Relaxed structures from a DFT study of the aqueous cleavage of the Al-O bond of Al(OH)2(H2O)-OSi(OH)3 (a cluster model of a silicate of Al) by HF2⁻ with NH4⁺; 3 further explicit waters, its parts already together

They can include metastable forms and fragments. Learned potentials proposed many of the starting structures.

The reactants' complex (1 Al, 2 F, 18 H, 1 N, 10 O and 1 Si atoms, singlet), relaxed in B3LYP-D4 in a continuum of water:
33
pbc="F F F"
O 2.802 1.32 -0.43
Si 2.017 -0.09 -0.145
O 1.569 -0.724 -1.581
O 3.112 -1.146 0.502
O 0.785 0.126 0.867
Al -0.908 0.214 1.169
O -1.216 1.707 2.076
O -1.453 -1.249 1.948
O -1.807 0.376 -0.41
F 0.153 -2.859 -1.525
F 0.085 3.673 1.878
N 0.118 -3.372 1.063
O -0.826 2.149 -2.036
O 1.099 3.443 -0.586
O -2.19 -1.84 -1.65
H 2.241 2.13 -0.504
H 1.024 -1.566 -1.575
H 3.409 -0.978 1.409
H -0.507 2.79 1.977
H -2.398 -1.403 2.085
H -1.445 1.067 -1.063
H -1.986 -0.486 -0.934
H -2.115 1.915 2.37
H -0.513 -2.636 1.469
H 1.057 -3.276 1.464
H 0.163 -3.236 0.011
H -0.241 -4.305 1.285
H -0.356 1.694 -2.752
H -0.126 2.648 -1.546
H 0.753 3.619 0.322
H 1.42 4.294 -0.921
H -1.282 -2.272 -1.658
H -2.44 -1.729 -2.579

The products' complex (1 Al, 2 F, 18 H, 1 N, 10 O and 1 Si atoms, singlet), relaxed in B3LYP-D4 in a continuum of water:
33
pbc="F F F"
O 2.609 0.567 -0.444
Si 2.312 -0.895 0.211
O 3.704 -1.767 0.185
O 1.93 -0.851 1.793
O 1.143 -1.625 -0.677
Al -0.804 1.368 -2.018
O 0.636 2.147 -1.35
O -0.524 -0.292 -2.477
O 0.37 1.126 2.706
F -1.398 2.24 -3.359
F -2.018 1.432 -0.796
N -1.833 -0.167 1.489
O 0.451 3.276 1.11
O -1.098 -2.667 0.333
O -2.497 -2.024 -1.878
H 1.856 1.126 -0.782
H 4.068 -2.019 -0.676
H 1.376 -0.104 2.142
H 1.092 2.782 -1.921
H 0.148 -0.759 -1.936
H 0.441 1.381 3.638
H -2.691 -0.196 2.048
H 0.439 1.968 2.173
H -1.987 0.41 0.642
H -1.064 0.265 2.047
H 0.394 -2.098 -0.227
H -1.571 -1.132 1.199
H 0.517 2.89 0.196
H 1.247 3.817 1.214
H -1.673 -2.59 -0.476
H -1.2 -3.571 0.666
H -1.81 -1.365 -2.181
H -2.563 -2.674 -2.593

An intermediate (1 Al, 2 F, 18 H, 1 N, 10 O and 1 Si atoms, singlet), relaxed in B3LYP-D4 in a continuum of water:
33
pbc="F F F"
O -1.067 1.992 0.934
Si -0.9 1.549 -0.64
O -2.087 2.214 -1.568
O 0.529 2.128 -1.169
O -1.043 -0.048 -0.83
Al -0.875 -1.606 -0.07
O -1.381 -1.528 1.605
O 0.886 -2.065 -0.126
O 2.782 0.721 -0.721
F 2.423 -0.818 1.345
F -1.684 -2.799 -0.966
N 0.487 0.288 2.788
O -2.988 0.582 2.196
O 2.039 -1.412 -2.369
O -0.343 -0.628 -3.533
H -1.845 1.591 1.408
H -2.182 3.178 -1.567
H 1.367 1.636 -0.962
H -1.535 -2.354 2.085
H 1.52 -1.588 0.542
H 2.729 0.183 0.118
H 0.643 0.442 3.788
H 3.612 1.22 -0.674
H 1.359 -0.066 2.311
H -0.252 -0.425 2.625
H -0.702 -0.379 -2.654
H 0.171 1.157 2.331
H -3.829 0.528 1.717
H -2.517 -0.268 1.998
H 1.328 -1.922 -1.033
H 2.418 -0.598 -1.969
H -0.327 0.198 -4.041
H 1.265 -1.101 -2.898

An intermediate (1 Al, 2 F, 18 H, 1 N, 10 O and 1 Si atoms, singlet), relaxed in B3LYP-D4 in a continuum of water:
33
pbc="F F F"
O 1.651 -1.151 0.384
Si 0.521 -1.47 1.543
O 1.262 -2.229 2.805
O -0.519 -2.613 1.012
O -0.195 -0.103 1.978
Al -1.523 1 2.014
O 1.588 -2.453 -2.015
O -2.338 0.962 0.455
O -2.391 -1.588 -0.618
F -2.615 0.658 3.281
F -0.904 2.578 2.328
N -0.496 1.283 -1.643
O 2.026 1.41 -0.311
O 1.719 3.044 1.817
O -0.721 -1.301 -2.826
H 2.849 1.619 -0.778
H 2.053 -1.811 3.176
H -1.239 -2.292 0.402
H 1.644 -2.036 -1.119
H -3.155 1.469 0.347
H -1.891 -1.506 -1.461
H -0.542 0.397 -2.188
H -2.445 -0.669 -0.262
H -0.688 2.078 -2.259
H -1.213 1.243 -0.88
H 1.823 -0.2 0.15
H 0.45 1.387 -1.222
H 1.968 2.047 0.451
H 1.518 -3.405 -1.846
H 1.84 3.986 1.621
H 0.766 2.947 2.032
H 0.119 -1.788 -2.612
H -0.921 -1.492 -3.754

An intermediate (1 Al, 2 F, 18 H, 1 N, 10 O and 1 Si atoms, singlet), relaxed in B3LYP-D4 in a continuum of water:
33
pbc="F F F"
O 0.163 2.05 -1.794
Si -0.514 0.572 -1.876
O 0.004 -0.158 -3.239
O -2.135 0.66 -1.804
O -0.06 -0.338 -0.554
Al -1.077 -1.486 0.861
O -2.402 -0.291 0.624
O 0.399 -1.164 1.84
O -1.915 2.267 1.386
F -0.998 -2.782 -0.311
F -1.911 -2.432 2.098
N 0.755 1.614 1.999
O -0.504 -2.803 -2.956
O 2.455 -0.825 0.18
O 2.465 1.898 -0.358
H 1.049 2.1 -1.354
H -0.161 -1.139 -3.262
H -2.471 0.345 -0.914
H -3.238 -0.555 1.034
H 0.409 -1.616 2.695
H -2.144 1.331 1.145
H 0.689 0.567 2.024
H -2.468 2.475 2.154
H 1.397 1.894 1.237
H -0.204 1.988 1.815
H 0.915 -0.523 -0.467
H 1.105 1.969 2.893
H -0.652 -2.851 -1.983
H 0.272 -3.359 -3.123
H 1.899 -1.096 0.959
H 2.884 -1.628 -0.152
H 2.698 0.949 -0.252
H 3.293 2.366 -0.544
